Relaxed surfaces of YMg4Ga2 (P42/mnm)

Miller indices refer to the conventional cell with roughly a = 8.4 Å, c = 4.3 Å. A slab's termination, or an adsorbate's site, needn't be the most stable one. Unless it was free, the lattice is the bulk crystal's, which may come from another functional.

A (211) slab (12 Ga, 24 Mg and 6 Y atoms), relaxed in RPBE:
42
Lattice="9.5745 0 0 -3.9939 11.536 0 0 0 23.0982" pbc="T T F"
Mg 5.404 0.809 7.425
Mg 2.936 9.652 7.906
Ga 4.037 3.025 8.027
Mg 1.733 4.492 8.224
Ga -0.334 2.766 8.558
Mg -1.148 5.485 8.708
Mg 1.119 7.477 8.651
Mg -1.939 8.503 8.763
Y 1.915 0.773 8.932
Ga 0.349 10.164 8.859
Y 4.534 6.418 9.174
Mg 6.468 3.334 9.291
Mg 7.943 0.545 9.375
Ga 5.197 9.526 9.402
Mg 4.92 0.864 10.549
Mg 3.251 3.511 10.645
Ga 2 5.957 10.866
Ga 6.809 5.56 11.074
Mg -0.46 7.121 11.408
Mg -0.913 10.163 11.41
Y -0.205 3.414 11.549
Y 2.585 9.182 11.549
Mg 6.083 8.201 11.688
Mg 5.63 11.243 11.69
Ga 2.355 1.268 12.024
Ga 7.164 0.871 12.232
Mg 5.914 3.317 12.453
Mg 4.244 5.964 12.549
Mg 1.221 6.283 13.723
Ga -0.026 8.838 13.697
Mg 2.697 3.494 13.807
Y 4.63 0.41 13.924
Y 7.249 6.055 14.167
Ga 4.822 8.2 14.239
Mg -2.466 9.861 14.336
Mg 0.738 1.343 14.391
Mg 4.052 10.887 14.447
Ga -0.076 4.062 14.54
Mg 7.431 2.336 14.875
Ga 5.127 3.803 15.071
Mg 2.234 8.712 15.192
Mg 3.76 6.019 15.673

A (211) slab with H added as an adsorbate (12 Ga, 1 H, 24 Mg and 6 Y atoms), relaxed in RPBE with the first 25 atoms held:
43
Lattice="9.5745 0 0 -3.9939 11.536 0 0 0 23.0982" pbc="T T F"
Mg 5.404 0.809 6.175
Mg 2.936 9.652 6.656
Ga 4.037 3.025 6.777
Mg 1.733 4.492 6.974
Ga -0.334 2.766 7.308
Mg 1.119 7.477 7.401
Mg -1.148 5.485 7.458
Mg -1.939 8.503 7.513
Ga 0.349 10.164 7.609
Y 1.915 0.773 7.682
Y 4.534 6.418 7.924
Mg 6.468 3.334 8.041
Mg 7.943 0.545 8.125
Ga 5.197 9.526 8.152
Mg 4.92 0.864 9.299
Mg 3.251 3.511 9.395
Ga 2 5.957 9.616
Ga 6.809 5.56 9.824
Mg -0.46 7.121 10.158
Mg -0.913 10.163 10.16
Y -0.205 3.414 10.299
Y 2.585 9.182 10.299
Mg 6.083 8.201 10.438
Mg 5.63 11.243 10.44
Ga 2.355 1.268 10.774
Ga 7.17 0.881 11.004
Mg 5.861 3.314 11.19
Mg 4.265 5.951 11.3
Ga -0.149 8.754 12.433
Mg 1.269 6.318 12.458
Mg 2.738 3.489 12.586
Y 4.715 0.289 12.741
Y 7.287 6.101 12.904
Ga 4.668 8.295 12.881
Mg 0.706 1.366 13.117
Mg -2.547 9.87 13.087
Ga -0.009 4.105 13.289
Mg 3.974 10.953 13.26
Mg 7.452 2.469 13.546
Ga 5.163 3.957 13.811
Mg 2.108 8.814 13.944
H 2.137 10.787 14.239
Mg 3.765 6.146 14.445

A (211) slab with H added as an adsorbate (12 Ga, 1 H, 24 Mg and 6 Y atoms), relaxed in RPBE with the first 25 atoms held:
43
Lattice="9.5745 0 0 -3.9939 11.536 0 0 0 23.0982" pbc="T T F"
Mg 5.404 0.809 6.175
Mg 2.936 9.652 6.656
Ga 4.037 3.025 6.777
Mg 1.733 4.492 6.974
Ga -0.334 2.766 7.308
Mg 1.119 7.477 7.401
Mg -1.148 5.485 7.458
Mg -1.939 8.503 7.513
Ga 0.349 10.164 7.609
Y 1.915 0.773 7.682
Y 4.534 6.418 7.924
Mg 6.468 3.334 8.041
Mg 7.943 0.545 8.125
Ga 5.197 9.526 8.152
Mg 4.92 0.864 9.299
Mg 3.251 3.511 9.395
Ga 2 5.957 9.616
Ga 6.809 5.56 9.824
Mg -0.46 7.121 10.158
Mg -0.913 10.163 10.16
Y -0.205 3.414 10.299
Y 2.585 9.182 10.299
Mg 6.083 8.201 10.438
Mg 5.63 11.243 10.44
Ga 2.355 1.268 10.774
Ga 7.13 0.85 10.992
Mg 5.896 3.293 11.197
Mg 4.273 5.914 11.31
Mg 1.288 6.269 12.448
Ga -0.058 8.801 12.462
Y 4.476 0.449 12.782
Mg 2.803 3.386 12.761
Y 7.338 6.081 12.895
Ga 4.731 8.196 12.921
Mg -2.517 9.767 13.072
Mg 4.076 10.906 13.2
Mg 0.922 1.264 13.306
Ga 0.031 4.038 13.289
Mg 7.505 2.346 13.54
Ga 5.3 3.985 13.794
H 2.834 1.506 13.884
Mg 2.198 8.746 13.966
Mg 3.759 6.059 14.455

A (211) slab with H added as an adsorbate (12 Ga, 1 H, 24 Mg and 6 Y atoms), relaxed in RPBE with the first 25 atoms held:
43
Lattice="9.5745 0 0 -3.9939 11.536 0 0 0 23.0982" pbc="T T F"
Mg 5.404 0.809 6.175
Mg 2.936 9.652 6.656
Ga 4.037 3.025 6.777
Mg 1.733 4.492 6.974
Ga -0.334 2.766 7.308
Mg 1.119 7.477 7.401
Mg -1.148 5.485 7.458
Mg -1.939 8.503 7.513
Ga 0.349 10.164 7.609
Y 1.915 0.773 7.682
Y 4.534 6.418 7.924
Mg 6.468 3.334 8.041
Mg 7.943 0.545 8.125
Ga 5.197 9.526 8.152
Mg 4.92 0.864 9.299
Mg 3.251 3.511 9.395
Ga 2 5.957 9.616
Ga 6.809 5.56 9.824
Mg -0.46 7.121 10.158
Mg -0.913 10.163 10.16
Y -0.205 3.414 10.299
Y 2.585 9.182 10.299
Mg 6.083 8.201 10.438
Mg 5.63 11.243 10.44
Ga 2.355 1.268 10.774
Ga 7.171 0.885 11.012
Mg 5.854 3.325 11.285
Mg 4.215 6.04 11.26
Ga 0.053 8.815 12.431
Mg 2.718 3.488 12.469
Mg 1.22 6.22 12.456
Y 4.666 0.349 12.692
Y 7.315 5.996 12.874
Ga 4.953 8.082 13.108
Mg -2.395 9.804 13.106
Mg 0.839 1.279 13.188
H 6.376 4.037 13.173
Mg 4.142 10.78 13.152
Ga 0.003 3.982 13.337
Mg 7.486 2.253 13.632
Mg 2.335 8.579 13.897
Ga 4.959 3.294 14.187
Mg 3.858 5.813 14.379

A (221) slab (12 Ga, 24 Mg and 6 Y atoms), relaxed in RPBE with the first 14 atoms held:
42
Lattice="12.0458 0 0 6.0229 10.6186 0 0 0 22.1843" pbc="T T F"
Y 12.046 5.402 10.13
Ga 6.023 10.328 10.686
Mg 1.45 2.107 11.059
Mg 10.596 2.107 11.059
Mg 3.389 4.579 11.324
Mg 8.656 4.579 11.324
Y 6.023 7.202 11.37
Ga 9.71 7.202 11.37
Ga 14.382 7.202 11.37
Mg 8.656 9.825 11.416
Mg 15.435 9.825 11.416
Mg 4.573 1.679 11.682
Mg 7.473 1.679 11.682
Ga 6.023 4.077 12.054
Y 12.046 1.623 8.214
Ga 6.023 6.476 8.404
Mg 3.43 0.947 8.607
Mg 8.616 0.947 8.607
Mg 7.525 8.969 8.553
Mg 16.566 8.969 8.553
Mg 8.741 6.066 8.686
Mg 15.35 6.066 8.686
Ga 2.33 3.483 8.779
Ga 9.715 3.483 8.779
Y 6.023 3.55 9.131
Mg 10.549 8.6 9.08
Mg 13.542 8.6 9.08
Ga 6.023 0.345 9.602
Y 12.046 9.104 12.29
Ga 12.046 3.523 13.097
Mg 10.571 5.876 13.648
Mg 13.52 5.876 13.648
Y 12.046 0.255 13.683
Ga 3.215 0.434 13.805
Ga 8.83 0.434 13.805
Mg 8.732 8.364 14.045
Mg 15.359 8.364 14.045
Mg 2.584 3.009 14.084
Mg 9.462 3.009 14.084
Mg 4.491 5.546 14.057
Mg 7.555 5.546 14.057
Ga 6.023 7.937 14.358

A (221) slab (12 Ga, 24 Mg and 6 Y atoms), relaxed in RPBE with the first 18 atoms held:
42
Lattice="12.0458 0 0 6.0229 10.6186 0 0 0 22.1843" pbc="T T F"
Y 12.046 1.623 6.964
Ga 6.023 6.476 7.154
Mg 7.525 8.969 7.303
Mg 16.566 8.969 7.303
Mg 3.43 0.947 7.357
Mg 8.616 0.947 7.357
Mg 8.741 6.066 7.436
Mg 15.35 6.066 7.436
Ga 2.33 3.483 7.529
Ga 9.715 3.483 7.529
Mg 10.549 8.6 7.83
Mg 13.542 8.6 7.83
Y 6.023 3.55 7.881
Ga 6.023 0.345 8.352
Y 12.046 5.402 8.88
Ga 6.023 10.328 9.436
Mg 1.45 2.107 9.809
Mg 10.596 2.107 9.809
Mg 3.324 4.588 10.03
Mg 8.722 4.588 10.03
Ga 9.592 7.228 10.057
Ga 14.5 7.228 10.057
Y 6.023 7.272 10.132
Mg 8.683 9.842 10.068
Mg 15.409 9.842 10.068
Mg 4.54 1.744 10.447
Mg 7.506 1.744 10.447
Ga 6.023 4.227 10.747
Y 12.046 9.114 10.99
Ga 12.046 3.582 11.794
Mg 10.577 5.948 12.333
Mg 13.515 5.948 12.333
Y 12.046 0.278 12.419
Ga 3.164 0.474 12.493
Ga 8.881 0.474 12.493
Mg 8.713 8.415 12.739
Mg 15.378 8.415 12.739
Mg 2.564 3.06 12.815
Mg 9.482 3.06 12.815
Mg 4.478 5.591 12.775
Mg 7.568 5.591 12.775
Ga 6.023 7.966 13.14

A (221) slab with H added as an adsorbate (12 Ga, 1 H, 24 Mg and 6 Y atoms), relaxed in RPBE with the first 26 atoms held:
43
Lattice="12.0458 0 0 6.0229 10.6186 0 0 0 22.1843" pbc="T T F"
Ga 6.023 7.937 6.576
Mg 2.584 3.009 6.85
Mg 9.462 3.009 6.85
Mg 4.491 5.546 6.877
Mg 7.555 5.546 6.877
Mg 8.732 8.364 6.89
Mg 15.359 8.364 6.89
Ga 3.215 0.434 7.129
Ga 8.83 0.434 7.129
Y 12.046 0.255 7.252
Mg 10.571 5.876 7.286
Mg 13.52 5.876 7.286
Ga 12.046 3.523 7.838
Y 12.046 9.104 8.644
Ga 6.023 4.077 8.88
Mg 4.573 1.679 9.253
Mg 7.473 1.679 9.253
Mg 8.656 9.825 9.518
Mg 15.435 9.825 9.518
Mg 3.389 4.579 9.61
Mg 8.656 4.579 9.61
Y 6.023 7.202 9.564
Ga 9.71 7.202 9.564
Ga 14.382 7.202 9.564
Mg 1.45 2.107 9.875
Mg 10.596 2.107 9.875
Ga 6.023 10.305 10.256
Y 12.046 5.266 10.61
Ga 6.023 0.326 11.323
Y 6.023 3.534 11.798
Mg 10.531 8.605 11.85
Mg 13.561 8.605 11.85
Ga 2.318 3.477 12.153
Ga 9.728 3.477 12.153
Mg 8.742 6.068 12.229
Mg 15.35 6.068 12.229
Mg 3.459 0.97 12.295
Mg 8.587 0.97 12.295
Ga 6.023 6.444 12.483
Mg 7.494 9.01 12.463
Mg 16.597 9.01 12.463
Y 12.046 1.498 12.718
H 6.023 10.028 13.539

A (221) slab with H added as an adsorbate (12 Ga, 1 H, 24 Mg and 6 Y atoms), relaxed in RPBE with the first 26 atoms held:
43
Lattice="12.0458 0 0 6.0229 10.6186 0 0 0 22.1843" pbc="T T F"
Ga 6.023 7.937 6.576
Mg 2.584 3.009 6.85
Mg 9.462 3.009 6.85
Mg 4.491 5.546 6.877
Mg 7.555 5.546 6.877
Mg 8.732 8.364 6.89
Mg 15.359 8.364 6.89
Ga 3.215 0.434 7.129
Ga 8.83 0.434 7.129
Y 12.046 0.255 7.252
Mg 10.571 5.876 7.286
Mg 13.52 5.876 7.286
Ga 12.046 3.523 7.838
Y 12.046 9.104 8.644
Ga 6.023 4.077 8.88
Mg 4.573 1.679 9.253
Mg 7.473 1.679 9.253
Mg 8.656 9.825 9.518
Mg 15.435 9.825 9.518
Mg 3.389 4.579 9.61
Mg 8.656 4.579 9.61
Y 6.023 7.202 9.564
Ga 9.71 7.202 9.564
Ga 14.382 7.202 9.564
Mg 1.45 2.107 9.875
Mg 10.596 2.107 9.875
Ga 6.02 10.336 10.372
Y 12.046 5.272 10.606
Ga 6.065 0.344 11.363
Y 6.038 3.569 11.807
Mg 10.576 8.605 11.829
Mg 13.58 8.608 11.818
Ga 2.353 3.496 12.145
Ga 9.676 3.494 12.104
Mg 8.763 6.073 12.24
Mg 15.376 6.096 12.233
Mg 3.436 0.956 12.317
Mg 8.701 0.922 12.377
Mg 7.58 8.944 12.374
Mg 16.592 9.034 12.486
Ga 6.045 6.489 12.562
Y 11.975 1.622 12.754
H 10.428 0.194 13.493
